Relaxed structures from a DFT study of HfCp(NMe2)3 adsorbed on amorphous Si2N2O with 1.7 NH2, 3.4 OH and 3.4 NH per nm²

They can include metastable forms and reference structures, such as a clean host or a free molecule. Learned potentials proposed many of the starting structures, and made any amorphous part.

A slab (C11H47HfN41O18Si35), relaxed in r2SCAN+rVV10 with the first 43 atoms held:
153
Lattice="10.922 0 0 0.0679 10.7905 0 0 0 36" pbc="T T F"
H 0.708 9.594 5
H 10.115 7.177 5.79
N 0.896 10.101 5.853
H 7.609 5.787 5.981
H 4.85 7.588 6.139
H 3.106 3.447 6.18
H 0.412 4.178 6.151
H 6.426 8.573 6.28
H 3.903 5.499 6.486
H 7.761 3.693 6.649
O 9.733 1.228 6.785
H 4.053 0.94 6.923
N 7.094 8.241 6.956
Si 10.594 10.637 6.956
N 2.712 3.195 7.079
Si 4.576 6.609 7.206
Si 7.427 6.565 7.23
Si 10.137 7.73 7.165
N 9.49 9.339 7.226
N 7.232 0.273 7.261
Si 1.631 9.395 7.302
H 3.095 9.39 7.338
N 7.762 3.068 7.436
Si 1.142 3.917 7.402
H 6.286 0.528 7.525
Si 8.35 1.5 7.583
N 0.922 7.84 7.628
Si 3.59 1.934 7.909
Si 7.85 9.495 7.861
N 6.018 6.035 8.082
N 8.939 6.819 8.06
N 0.775 10.541 8.269
N 3.588 7.161 8.469
O 0.424 2.97 8.571
N 1.164 5.246 8.554
Si 1.85 6.815 8.665
O 4.874 2.335 8.835
O 2.588 1.441 9.069
Si 8.107 3.356 9.133
N 8.503 1.684 9.304
N 9.365 4.446 9.44
Si 9.002 6.091 9.548
Si 0.161 4.258 9.594
Si 1.458 0.439 9.608
N 7.649 9.655 9.613
Si 6.161 5.465 9.727
N 6.686 3.828 9.954
Si 3.834 7.178 10.188
Si 7.762 0.535 10.253
Si 5.567 2.564 10.291
O 10.335 6.608 10.293
N 2.103 7.258 10.347
O 2.449 10.036 10.274
N 7.521 6.31 10.384
O 4.795 5.891 10.497
N 0.431 1.041 10.884
N 6.263 1.105 10.967
O 4.391 8.375 11.142
Si 1.806 8.781 11.073
N 0.134 9.108 11.08
O 4.604 3.364 11.306
N 0.424 4.021 11.319
Si 7.955 9.211 11.329
N 8.795 10.729 11.533
Si 10.422 7.64 11.556
Si 10.462 10.615 11.678
Si 0.833 2.419 11.862
Si 7.997 6.409 12.025
N 8.821 7.912 11.976
N 2.452 2.235 12.321
N 6.636 9.338 12.437
Si 5.926 0.187 12.461
Si 3.678 3.381 12.602
N 8.982 5.147 12.74
Si 10.746 5.073 12.701
N 0.365 6.74 12.704
N 2.312 8.678 12.723
Si 3.989 8.977 12.662
N 4.311 10.688 12.765
O 3.168 4.826 13.104
O 10.895 2.159 13.255
N 6.868 6.44 13.285
O 10.708 10.48 13.309
Si 3.24 1.135 13.414
O 6.606 1.037 13.691
Si 6.447 8.087 13.716
Si 1.38 7.668 13.783
N 4.36 2.432 13.89
N 4.778 8.204 13.949
O 6.746 3.762 13.976
Si 7.731 5.059 13.986
Si 0.319 0.89 14.225
N 0.592 4.581 14.156
Si 6.005 2.369 14.412
H 4.243 7.478 14.422
N 2 0.689 14.505
H 0.332 3.682 14.531
Si 2.236 5.017 14.467
H 10.8 9.119 14.465
N 2.345 6.679 14.8
O 0.483 8.486 14.879
O 7.333 8.477 15.038
H 2.263 10.75 15.179
H 3.345 3.352 15.362
H 7.838 7.74 15.407
N 8.396 5.325 15.529
H 9.397 5.475 15.562
H 9.536 0.907 15.654
O 10.495 0.981 15.659
O 2.793 4.089 15.681
H 2.246 6.938 15.784
H 4.17 9.881 15.88
N 6.278 2.158 16.082
H 8.097 4.759 16.309
H 5.189 5.14 16.277
H 6.13 1.236 16.468
H 2.617 9.419 16.605
H 5.968 2.862 16.736
H 0.247 6.183 16.823
H 5.625 6.79 16.758
C 3.61 9.823 16.826
C 5.441 5.783 17.138
H 6.214 9.506 17.08
H 3.419 0.06 17.212
H 0.117 8.616 17.307
H 1.541 5.229 17.569
H 6.385 5.409 17.571
C 0.851 6.059 17.735
N 4.297 8.969 17.769
H 3.89 3.749 17.865
N 1.572 7.277 18.044
C 5.638 9.464 18.014
N 4.381 5.781 18.122
C 0.653 8.388 18.236
H 0.158 5.78 18.545
H 1.189 9.297 18.531
H 5.627 10.474 18.461
C 4.181 4.452 18.657
H 6.183 8.807 18.696
Hf 3.452 7.451 18.832
H 10.832 8.171 19.02
H 5.093 4.064 19.143
H 3.381 4.441 19.402
H 3.753 9.941 20.816
C 3.648 8.873 20.941
C 4.705 7.935 21.006
C 2.431 8.164 21.049
H 5.76 8.161 20.959
H 1.441 8.593 21.03
H 4.689 5.721 21.236
C 4.14 6.648 21.161
C 2.736 6.787 21.186
H 2.014 5.989 21.284

A slab (C11H47HfN41O18Si35), relaxed in r2SCAN+rVV10 with the first 43 atoms held:
153
Lattice="10.922 0 0 0.0679 10.7905 0 0 0 36" pbc="T T F"
H 0.708 9.594 5
H 10.115 7.177 5.79
N 0.896 10.101 5.853
H 7.609 5.787 5.981
H 4.85 7.588 6.139
H 3.106 3.447 6.18
H 0.412 4.178 6.151
H 6.426 8.573 6.28
H 3.903 5.499 6.486
H 7.761 3.693 6.649
O 9.733 1.228 6.785
H 4.053 0.94 6.923
N 7.094 8.241 6.956
Si 10.594 10.637 6.956
N 2.712 3.195 7.079
Si 4.576 6.609 7.206
Si 7.427 6.565 7.23
Si 10.137 7.73 7.165
N 9.49 9.339 7.226
N 7.232 0.273 7.261
Si 1.631 9.395 7.302
H 3.095 9.39 7.338
N 7.762 3.068 7.436
Si 1.142 3.917 7.402
H 6.286 0.528 7.525
Si 8.35 1.5 7.583
N 0.922 7.84 7.628
Si 3.59 1.934 7.909
Si 7.85 9.495 7.861
N 6.018 6.035 8.082
N 8.939 6.819 8.06
N 0.775 10.541 8.269
N 3.588 7.161 8.469
O 0.424 2.97 8.571
N 1.164 5.246 8.554
Si 1.85 6.815 8.665
O 4.874 2.335 8.835
O 2.588 1.441 9.069
Si 8.107 3.356 9.133
N 8.503 1.684 9.304
N 9.365 4.446 9.44
Si 9.002 6.091 9.548
Si 0.161 4.258 9.594
Si 1.459 0.439 9.609
N 7.653 9.66 9.608
Si 6.164 5.467 9.73
N 6.686 3.829 9.953
Si 3.832 7.17 10.186
Si 7.765 0.538 10.256
Si 5.566 2.568 10.29
O 10.337 6.609 10.289
N 2.101 7.254 10.347
O 2.451 10.032 10.268
N 7.524 6.31 10.393
O 4.795 5.887 10.498
N 0.437 1.038 10.892
N 6.266 1.111 10.972
O 4.388 8.369 11.134
Si 1.807 8.779 11.067
N 0.137 9.108 11.079
O 4.594 3.359 11.299
N 0.423 4.018 11.321
Si 7.961 9.207 11.312
N 8.797 10.726 11.533
Si 10.428 7.637 11.554
Si 10.465 10.613 11.683
Si 0.838 2.42 11.87
Si 8.014 6.413 12.036
N 8.829 7.917 11.973
N 2.454 2.231 12.343
Si 5.917 0.174 12.445
N 6.624 9.33 12.394
Si 3.692 3.366 12.613
Si 10.744 5.069 12.715
N 0.368 6.736 12.703
N 2.31 8.672 12.718
Si 3.983 8.969 12.65
N 8.985 5.152 12.757
N 4.306 10.675 12.753
O 3.201 4.815 13.12
O 10.901 2.148 13.261
N 6.884 6.46 13.301
O 10.701 10.472 13.317
Si 3.248 1.12 13.421
O 6.599 0.965 13.72
Si 6.447 8.099 13.685
O 6.784 3.696 13.767
Si 1.378 7.662 13.779
N 4.384 2.404 13.886
N 4.775 8.197 13.939
Si 7.686 5.039 13.973
N 0.623 4.562 14.144
Si 0.327 0.88 14.227
Si 6.045 2.365 14.366
H 4.255 7.44 14.379
N 2.009 0.644 14.507
Si 2.254 5.003 14.47
H 10.788 9.092 14.491
H 0.327 3.7 14.572
N 2.358 6.673 14.784
O 0.505 8.484 14.889
O 7.381 8.524 14.968
H 7.412 9.474 15.123
H 2.254 10.644 15.118
H 3.384 3.382 15.452
N 8.076 5.17 15.61
O 10.511 1.003 15.665
H 9.552 1.074 15.664
O 2.809 4.12 15.716
H 2.283 6.934 15.762
H 8.611 5.967 15.925
H 4.694 9.654 15.855
N 6.43 2.335 16.024
H 8.295 4.338 16.137
H 4.752 6.062 16.382
H 6.266 3.186 16.547
H 6.133 1.54 16.576
H 5.872 7.39 16.74
C 4.892 10.173 16.785
H 1.838 9.109 17.047
H 3.048 0.711 17.067
C 5.23 6.637 17.192
C 3.996 0.335 17.424
H 6.85 9.292 17.407
C 6.037 9.976 17.606
H 5.878 5.929 17.733
H 2.835 5.667 17.76
H 0.679 10.213 17.798
H 0.467 8.455 17.928
C 1.216 9.262 17.936
N 4.244 7.229 18.073
C 4.626 0.723 18.633
C 3.344 6.195 18.576
C 5.847 0.02 18.74
Hf 4.033 9.076 18.923
H 3.898 5.429 19.143
N 2.017 9.239 19.143
H 2.59 6.623 19.241
H 4.234 1.439 19.342
H 6.549 0.084 19.558
C 1.209 9.386 20.329
H 0.664 10.344 20.338
H 0.452 8.589 20.399
H 5.202 6.757 20.644
N 4.637 8.767 20.842
H 1.83 9.338 21.224
C 5.212 7.556 21.387
H 4.225 10.754 21.405
H 6.255 7.711 21.703
C 4.675 9.843 21.809
H 5.705 10.084 22.119
H 4.656 7.21 22.271
H 4.115 9.582 22.719

A slab (C11H47HfN41O18Si35), relaxed in r2SCAN+rVV10 with the first 43 atoms held:
153
Lattice="10.922 0 0 0.0679 10.7905 0 0 0 36" pbc="T T F"
H 0.708 9.594 5
H 10.115 7.177 5.79
N 0.896 10.101 5.853
H 7.609 5.787 5.981
H 4.85 7.588 6.139
H 3.106 3.447 6.18
H 0.412 4.178 6.151
H 6.426 8.573 6.28
H 3.903 5.499 6.486
H 7.761 3.693 6.649
O 9.733 1.228 6.785
H 4.053 0.94 6.923
N 7.094 8.241 6.956
Si 10.594 10.637 6.956
N 2.712 3.195 7.079
Si 4.576 6.609 7.206
Si 7.427 6.565 7.23
Si 10.137 7.73 7.165
N 9.49 9.339 7.226
N 7.232 0.273 7.261
Si 1.631 9.395 7.302
H 3.095 9.39 7.338
N 7.762 3.068 7.436
Si 1.142 3.917 7.402
H 6.286 0.528 7.525
Si 8.35 1.5 7.583
N 0.922 7.84 7.628
Si 3.59 1.934 7.909
Si 7.85 9.495 7.861
N 6.018 6.035 8.082
N 8.939 6.819 8.06
N 0.775 10.541 8.269
N 3.588 7.161 8.469
O 0.424 2.97 8.571
N 1.164 5.246 8.554
Si 1.85 6.815 8.665
O 4.874 2.335 8.835
O 2.588 1.441 9.069
Si 8.107 3.356 9.133
N 8.503 1.684 9.304
N 9.365 4.446 9.44
Si 9.002 6.091 9.548
Si 0.161 4.258 9.594
Si 1.457 0.441 9.607
N 7.651 9.658 9.616
Si 6.162 5.466 9.729
N 6.686 3.828 9.955
Si 3.836 7.179 10.188
Si 7.766 0.537 10.257
Si 5.568 2.562 10.29
O 10.337 6.606 10.289
N 2.104 7.257 10.346
O 2.451 10.038 10.271
N 7.522 6.312 10.386
O 4.795 5.891 10.499
N 0.426 1.042 10.878
N 6.266 1.106 10.97
O 4.394 8.379 11.14
Si 1.806 8.782 11.063
N 0.135 9.107 11.068
O 4.596 3.351 11.303
N 0.421 4.018 11.322
Si 7.958 9.218 11.333
Si 10.424 7.641 11.548
N 8.8 10.732 11.538
Si 10.467 10.614 11.678
Si 0.823 2.412 11.867
Si 7.999 6.424 12.027
N 8.827 7.919 11.974
N 2.442 2.218 12.327
N 6.639 9.346 12.444
Si 5.924 0.192 12.466
Si 3.666 3.365 12.595
Si 10.74 5.071 12.703
N 8.98 5.16 12.745
N 0.364 6.737 12.697
N 2.312 8.677 12.713
Si 3.985 8.984 12.659
N 4.309 10.693 12.77
O 3.159 4.816 13.086
O 10.878 2.153 13.253
N 6.87 6.459 13.286
O 10.747 10.469 13.298
Si 3.227 1.126 13.437
O 6.6 1.042 13.697
Si 6.441 8.101 13.72
O 6.704 3.764 13.822
Si 1.378 7.67 13.764
N 4.342 2.436 13.906
N 4.767 8.207 13.948
Si 7.697 5.045 13.956
Si 0.296 0.893 14.24
N 0.59 4.569 14.158
Si 6.003 2.394 14.373
Si 2.233 5.002 14.448
H 4.241 7.453 14.384
H 10.826 9.129 14.439
N 1.988 0.708 14.534
H 0.325 3.661 14.51
N 2.34 6.667 14.779
O 0.491 8.486 14.869
O 7.318 8.495 15.048
H 3.388 3.377 15.317
H 2.185 0.174 15.377
H 7.692 7.73 15.5
O 10.383 1.067 15.595
N 8.241 5.197 15.561
O 2.836 4.105 15.67
H 9.212 5.448 15.693
H 2.195 6.905 15.753
N 6.316 2.305 16.052
H 7.977 4.454 16.196
H 4.15 0.249 16.281
H 10.351 0.401 16.334
H 3.168 8.921 16.326
H 6.519 1.391 16.43
H 5.743 2.832 16.694
H 9.538 8.645 16.661
H 8.174 10.525 17.003
C 3.763 0.517 17.277
H 3.542 1.583 17.27
H 1.783 2.987 17.351
C 2.964 9.114 17.389
H 0.117 8.431 17.541
C 10.04 8.858 17.612
N 2.662 10.522 17.624
H 10.087 2.7 17.694
H 2.142 8.471 17.709
C 8.649 0.006 17.919
H 3.861 8.804 17.947
N 10.086 10.299 17.867
H 4.594 0.335 17.979
H 8.624 1.09 18.02
C 1.302 2.667 18.265
H 9.498 8.336 18.413
C 10.834 2.533 18.455
Hf 0.886 0.196 18.695
H 8.168 10.356 18.766
C 1.943 2.309 19.478
H 3.008 2.296 19.655
C 10.607 2.094 19.782
H 9.647 1.875 20.227
N 1.151 9.615 20.189
H 3.249 9.602 20.205
C 0.943 1.962 20.42
H 10.004 9.491 20.531
C 2.408 9.282 20.823
H 2.5 8.197 20.982
C 10.949 9.22 21.01
H 10.938 8.133 21.178
H 1.11 1.637 21.437
H 2.511 9.762 21.811
H 10.975 9.7 22.002

A slab (C11H47HfN41O18Si35), relaxed in r2SCAN+rVV10 with the first 43 atoms held:
153
Lattice="10.922 0 0 0.0679 10.7905 0 0 0 36" pbc="T T F"
H 0.708 9.594 5
H 10.115 7.177 5.79
N 0.896 10.101 5.853
H 7.609 5.787 5.981
H 4.85 7.588 6.139
H 3.106 3.447 6.18
H 0.412 4.178 6.151
H 6.426 8.573 6.28
H 3.903 5.499 6.486
H 7.761 3.693 6.649
O 9.733 1.228 6.785
H 4.053 0.94 6.923
N 7.094 8.241 6.956
Si 10.594 10.637 6.956
N 2.712 3.195 7.079
Si 4.576 6.609 7.206
Si 7.427 6.565 7.23
Si 10.137 7.73 7.165
N 9.49 9.339 7.226
N 7.232 0.273 7.261
Si 1.631 9.395 7.302
H 3.095 9.39 7.338
N 7.762 3.068 7.436
Si 1.142 3.917 7.402
H 6.286 0.528 7.525
Si 8.35 1.5 7.583
N 0.922 7.84 7.628
Si 3.59 1.934 7.909
Si 7.85 9.495 7.861
N 6.018 6.035 8.082
N 8.939 6.819 8.06
N 0.775 10.541 8.269
N 3.588 7.161 8.469
O 0.424 2.97 8.571
N 1.164 5.246 8.554
Si 1.85 6.815 8.665
O 4.874 2.335 8.835
O 2.588 1.441 9.069
Si 8.107 3.356 9.133
N 8.503 1.684 9.304
N 9.365 4.446 9.44
Si 9.002 6.091 9.548
Si 0.161 4.258 9.594
Si 1.46 0.438 9.607
N 7.651 9.661 9.612
Si 6.164 5.468 9.731
N 6.686 3.829 9.955
Si 3.835 7.173 10.188
Si 7.764 0.539 10.256
Si 5.567 2.564 10.29
O 10.343 6.607 10.279
N 2.105 7.256 10.347
O 2.458 10.038 10.273
N 7.521 6.317 10.393
O 4.796 5.888 10.5
N 0.43 1.038 10.88
N 6.266 1.108 10.976
O 4.391 8.369 11.145
Si 1.816 8.782 11.069
N 0.145 9.109 11.067
O 4.587 3.354 11.294
N 0.428 4.013 11.317
Si 7.959 9.214 11.322
Si 10.433 7.64 11.539
N 8.8 10.732 11.534
Si 10.467 10.61 11.675
Si 0.831 2.41 11.862
Si 8.009 6.434 12.035
N 8.838 7.926 11.964
N 2.447 2.213 12.33
N 6.638 9.334 12.424
Si 5.929 0.178 12.465
Si 3.673 3.361 12.598
Si 10.743 5.069 12.692
N 8.988 5.152 12.713
N 0.366 6.735 12.69
N 2.315 8.671 12.724
Si 3.995 8.961 12.669
N 4.315 10.672 12.776
O 3.169 4.809 13.099
O 10.894 2.14 13.255
N 6.922 6.48 13.338
O 10.729 10.46 13.302
Si 3.242 1.117 13.424
O 6.602 1.019 13.71
O 6.707 3.752 13.732
Si 6.467 8.128 13.745
Si 1.37 7.661 13.767
N 4.357 2.417 13.888
Si 7.718 5.017 13.934
N 4.782 8.181 13.954
N 0.593 4.562 14.142
Si 0.326 0.871 14.224
Si 6.019 2.403 14.34
H 4.262 7.421 14.387
N 2.007 0.682 14.53
H 0.305 3.679 14.532
Si 2.23 4.994 14.452
H 10.764 9.069 14.508
N 2.338 6.66 14.778
O 0.485 8.456 14.892
O 7.366 8.681 14.978
H 2.276 10.775 15.239
H 3.335 3.367 15.439
N 8.266 4.961 15.536
H 9.525 0.906 15.618
O 10.486 0.97 15.65
O 2.803 4.134 15.708
H 2.156 6.889 15.749
H 4.624 10.222 15.663
H 9.128 5.438 15.758
H 7.233 8.445 15.918
N 6.402 2.402 16.008
H 8.214 4.058 15.991
H 2.731 8.897 16.208
H 6.272 1.544 16.521
H 6.069 3.176 16.571
H 9.354 7.855 16.694
C 4.842 10.32 16.738
H 5.926 10.434 16.811
H 8.519 10.214 16.857
H 4.294 0.45 17.111
H 6.613 5.507 17.185
H 3.979 5.965 17.197
C 2.981 8.966 17.276
N 4.399 9.149 17.469
H 8.503 6.594 17.596
C 8.835 7.627 17.635
H 2.404 9.813 17.683
H 2.622 8.061 17.768
N 7.712 8.528 17.857
C 8.219 9.9 17.866
C 6.016 5.76 18.052
C 4.63 6.028 18.056
H 7.47 10.599 18.246
H 9.578 7.725 18.441
H 9.103 9.986 18.513
Hf 5.801 8.228 18.624
C 6.502 5.944 19.373
C 4.259 6.396 19.37
H 7.527 5.826 19.695
H 3.268 6.67 19.703
H 4.09 10.635 19.78
C 5.416 6.336 20.189
N 5.846 9.563 20.164
C 4.867 10.557 20.542
H 5.262 0.758 20.663
H 7.641 8.706 20.85
H 5.458 6.559 21.244
C 6.899 9.452 21.152
H 7.431 10.406 21.282
H 4.381 10.313 21.5
H 6.511 9.159 22.141
